Relaxed structures: P4/mbm YB4(001) on I4/mmm Sr4As2O(001)

1 cell of YB4(001) on 2 of Sr4As2O(001), with [010] along [1-10]; the film is strained by −3.6% and −3.6% in the plane and +1.1% along its normal. The learned potential PET-MAD placed the film on the substrate, for up to three pairs of terminations. DFT then relaxed up to 6 Å on each side of the interface, with the rest of the substrate held and the rest of the film rigid, and the same atoms of each slab alone.

The interface (12 As, 48 B, 6 O, 24 Sr and 12 Y atoms), relaxed in r2SCAN+rVV10:
102
Lattice="4.8388 4.8388 0 -4.8388 4.8388 0 0 0 48" pbc="T T F"
Sr 0.001 0.007 6.811
Sr 0.001 4.846 6.811
As 2.416 2.415 7.344
As 2.416 7.254 7.344
O 0 4.838 9.415
O 0 9.676 9.415
Sr -0.003 2.42 9.543
Sr -2.421 4.838 9.541
Sr 2.418 4.838 9.541
Sr -0.003 7.259 9.543
As -2.419 2.419 11.8
As 2.419 2.419 11.8
Sr 0 0 12.409
Sr 0 4.839 12.409
Sr -2.419 2.419 14.911
Sr 2.419 2.419 14.911
As 0 0 15.521
As 0 4.839 15.521
O -2.419 2.419 17.736
Sr 0 2.419 17.736
O 2.419 2.419 17.736
Sr -2.419 4.839 17.736
Sr 2.419 4.839 17.736
Sr 0 7.258 17.736
As 0 0 19.951
As 0 4.839 19.951
Sr -2.419 2.419 20.56
Sr 2.419 2.419 20.56
Sr 0 0 23.062
Sr 0 4.839 23.062
As -2.419 2.419 23.672
As 2.419 2.419 23.672
O -4.838 4.839 25.627
O 0.001 4.839 25.625
Sr 0.002 2.419 25.811
Sr -2.417 4.841 25.818
Sr 2.42 4.843 25.821
Sr 0 7.259 25.827
As -2.414 2.428 27.99
As 2.418 2.426 27.99
Sr -4.828 4.836 28.937
Sr 0.002 4.756 28.94
B -2.417 2.474 30.031
B 2.423 2.474 30.031
B -1.378 1.784 31.258
B 1.384 1.784 31.258
B -1.722 3.519 31.256
B 1.728 3.519 31.256
B -1.722 6.281 31.261
B 1.729 6.281 31.261
B -1.378 8.012 31.258
B 1.384 8.012 31.259
B 0.003 0.897 31.527
B -0.835 4.901 31.532
B 0.842 4.901 31.532
B 0.003 8.898 31.538
B -2.413 2.483 32.438
B 2.42 2.483 32.438
Y 0.004 3.122 33.264
Y -3.055 4.901 33.263
Y 3.062 4.901 33.263
Y 0.004 6.682 33.261
B -2.416 2.484 34.099
B 2.423 2.483 34.099
B 0.004 0.895 35.329
B -1.374 1.81 35.302
B 1.382 1.81 35.303
B -1.743 3.525 35.303
B 1.75 3.525 35.303
B -0.828 4.902 35.33
B 0.835 4.902 35.329
B -1.743 6.281 35.302
B 1.75 6.281 35.302
B -1.374 7.995 35.302
B 1.381 7.995 35.302
B 0.004 8.91 35.329
B -2.416 2.484 36.498
B 2.424 2.485 36.499
Y 0.003 3.151 37.339
Y -3.087 4.902 37.34
Y 3.092 4.903 37.338
Y 0.005 6.648 37.34
B -2.416 2.483 38.111
B 2.424 2.482 38.111
B 0.003 0.909 39.319
B -1.378 1.822 39.333
B 1.384 1.822 39.333
B -1.757 3.52 39.335
B 1.762 3.519 39.335
B -0.843 4.9 39.32
B 0.849 4.901 39.318
B -1.756 6.283 39.333
B 1.762 6.282 39.333
B -1.379 7.98 39.336
B 1.384 7.98 39.335
B 0.002 8.894 39.32
B -2.417 2.482 40.633
B 2.423 2.482 40.635
Y 0.003 3.126 41.188
Y -3.065 4.905 41.188
Y 3.063 4.904 41.19
Y 0.004 6.676 41.19

The strained slab of P4/mbm YB4(001) alone (48 B and 12 Y atoms), relaxed in r2SCAN+rVV10:
60
Lattice="4.8388 4.8388 0 -4.8388 4.8388 0 0 0 24" pbc="T T F"
B -2.414 2.487 6.574
B 2.425 2.487 6.574
B -1.334 1.758 7.541
B 1.345 1.758 7.541
B -1.685 3.568 7.54
B 1.697 3.567 7.542
B -1.685 6.246 7.541
B 1.696 6.246 7.541
B -1.334 8.055 7.541
B 1.345 8.054 7.543
B 0.006 0.886 7.797
B -0.812 4.907 7.797
B 0.825 4.907 7.801
B 0.006 8.926 7.8
B -2.413 2.488 8.668
B 2.426 2.486 8.668
Y 0.006 3.139 9.56
Y -3.065 4.907 9.56
Y 3.077 4.907 9.559
Y 0.006 6.675 9.56
B -2.413 2.488 10.352
B 2.426 2.488 10.352
B 0.006 0.901 11.591
B -1.371 1.816 11.559
B 1.383 1.816 11.559
B -1.741 3.531 11.559
B 1.754 3.53 11.558
B -0.826 4.908 11.591
B 0.838 4.907 11.591
B -1.741 6.285 11.559
B 1.754 6.284 11.559
B -1.37 7.999 11.558
B 1.383 7.999 11.559
B 0.007 8.915 11.59
B -2.413 2.489 12.755
B 2.426 2.49 12.755
Y 0.006 3.156 13.595
Y -3.084 4.908 13.596
Y 3.095 4.909 13.594
Y 0.008 6.653 13.596
B -2.414 2.488 14.368
B 2.426 2.487 14.367
B 0.006 0.914 15.575
B -1.376 1.827 15.589
B 1.387 1.827 15.59
B -1.754 3.525 15.591
B 1.765 3.524 15.591
B -0.841 4.905 15.576
B 0.852 4.906 15.574
B -1.754 6.288 15.589
B 1.764 6.288 15.589
B -1.376 7.985 15.592
B 1.386 7.986 15.591
B 0.005 8.899 15.576
B -2.414 2.487 16.89
B 2.425 2.488 16.891
Y 0.006 3.131 17.444
Y -3.063 4.91 17.444
Y 3.065 4.91 17.447
Y 0.007 6.682 17.446

The interface (12 As, 48 B, 6 O, 24 Sr and 12 Y atoms), relaxed in r2SCAN+rVV10:
102
Lattice="4.8388 4.8388 0 -4.8388 4.8388 0 0 0 50.4" pbc="T T F"
Sr 0.001 0.007 7.422
Sr 0.001 4.846 7.422
As 2.416 2.415 7.956
As 2.416 7.254 7.956
O 0 4.838 10.026
O 0 9.676 10.026
Sr -0.003 2.42 10.155
Sr -2.421 4.838 10.152
Sr 2.418 4.838 10.152
Sr -0.003 7.259 10.155
As -2.419 2.419 12.411
As 2.419 2.419 12.411
Sr 0 0 13.021
Sr 0 4.839 13.021
Sr -2.419 2.419 15.523
Sr 2.419 2.419 15.523
As 0 0 16.133
As 0 4.839 16.133
O -2.419 2.419 18.348
Sr 0 2.419 18.348
O 2.419 2.419 18.348
Sr -2.419 4.839 18.348
Sr 2.419 4.839 18.348
Sr 0 7.258 18.348
As 0 0 20.562
As 0 4.839 20.562
Sr -2.419 2.419 21.172
Sr 2.419 2.419 21.172
Sr 0 0 23.674
Sr 0 4.839 23.674
As -2.419 2.419 24.284
As 2.419 2.419 24.284
O 4.814 4.838 26.151
Sr -2.469 4.838 26.42
Sr -0.014 2.385 26.499
Sr -0.015 7.293 26.5
Sr 2.448 4.839 26.602
O -0.011 4.839 26.706
As -2.461 2.51 28.635
As -2.463 7.163 28.638
Sr -0.195 4.841 29.28
Sr -4.204 4.865 30.36
Y 2.483 2.954 31.32
Y 2.479 6.77 31.324
B 0.054 2.49 31.881
B 0.055 7.246 31.884
B -0.597 1.41 33.124
B 1.078 1.754 33.123
B -0.966 3.147 33.134
B 0.716 3.496 33.143
B 3.311 4.865 33.119
B 0.715 6.235 33.144
B -0.967 6.583 33.135
B 1.078 7.977 33.126
B -0.597 8.321 33.127
B -2.368 4.022 33.18
B 1.655 4.866 33.174
B -2.369 5.709 33.18
B 0.054 2.446 34.334
B 0.054 7.284 34.336
Y 2.48 3.107 35.133
Y 2.48 6.624 35.134
Y -4.105 4.866 35.184
Y -0.618 4.864 35.176
B 0.06 2.442 35.975
B 0.06 7.286 35.977
B -0.602 1.393 37.167
B 1.113 1.787 37.167
B -0.991 3.105 37.167
B 0.72 3.497 37.167
B -2.365 4.032 37.169
B 1.646 4.87 37.17
B 3.312 4.858 37.167
B -2.354 5.699 37.171
B 0.741 6.247 37.168
B -0.978 6.604 37.169
B 1.098 7.964 37.168
B -0.62 8.322 37.168
B 0.06 2.445 38.375
B 0.061 7.284 38.376
Y 2.479 3.1 39.217
Y -4.138 4.865 39.244
Y -0.582 4.864 39.241
Y 2.481 6.627 39.22
B 0.061 2.444 40.003
B 0.06 7.282 40.003
B 1.644 4.862 41.109
B 3.315 4.862 41.103
B -0.643 1.42 41.219
B 1.11 1.786 41.22
B -0.99 3.098 41.219
B 0.761 3.466 41.223
B -2.361 4.035 41.17
B -2.359 5.686 41.173
B 0.761 6.258 41.221
B -0.99 6.625 41.221
B 1.108 7.938 41.22
B -0.643 8.305 41.219
B 0.057 2.442 42.471
B 0.059 7.283 42.472
Y -4.23 4.863 42.99
Y -0.497 4.863 42.989

The strained slab of P4/mbm YB4(001) alone (48 B and 12 Y atoms), relaxed in r2SCAN+rVV10:
60
Lattice="4.8388 4.8388 0 -4.8388 4.8388 0 0 0 25.6" pbc="T T F"
Y 2.452 2.952 7.006
Y 2.452 6.782 7.005
B 0.032 2.448 7.497
B 0.032 7.287 7.497
B -0.621 1.402 8.759
B 1.054 1.742 8.759
B -0.989 3.153 8.759
B 0.686 3.494 8.759
B 1.627 4.867 8.792
B 3.276 4.867 8.792
B 0.686 6.241 8.76
B -0.988 6.582 8.76
B 1.053 7.992 8.759
B -0.621 8.333 8.76
B -2.387 4.014 8.864
B -2.387 5.721 8.864
B 0.033 2.448 9.96
B 0.033 7.287 9.961
Y 2.452 3.101 10.772
Y -4.134 4.868 10.817
Y -0.639 4.867 10.817
Y 2.453 6.633 10.773
B 0.033 2.447 11.605
B 0.033 7.286 11.606
B -0.629 1.396 12.799
B 1.086 1.789 12.799
B -1.018 3.108 12.799
B 0.693 3.5 12.799
B -2.392 4.035 12.8
B 1.619 4.873 12.802
B 3.285 4.861 12.799
B -2.381 5.701 12.803
B 0.714 6.249 12.8
B -1.005 6.607 12.801
B 1.07 7.966 12.8
B -0.647 8.325 12.8
B 0.033 2.448 14.007
B 0.034 7.287 14.008
Y 2.452 3.103 14.849
Y -4.166 4.867 14.876
Y -0.609 4.867 14.873
Y 2.454 6.629 14.852
B 0.034 2.447 15.635
B 0.033 7.285 15.635
B 1.617 4.864 16.741
B 3.288 4.864 16.735
B -2.388 4.037 16.802
B -2.386 5.689 16.805
B -0.67 1.423 16.851
B 1.083 1.789 16.852
B -1.017 3.101 16.851
B 0.734 3.469 16.855
B 0.734 6.261 16.853
B -1.017 6.628 16.852
B 1.081 7.94 16.852
B -0.67 8.307 16.851
B 0.03 2.445 18.103
B 0.032 7.286 18.104
Y -4.257 4.865 18.622
Y -0.524 4.866 18.621
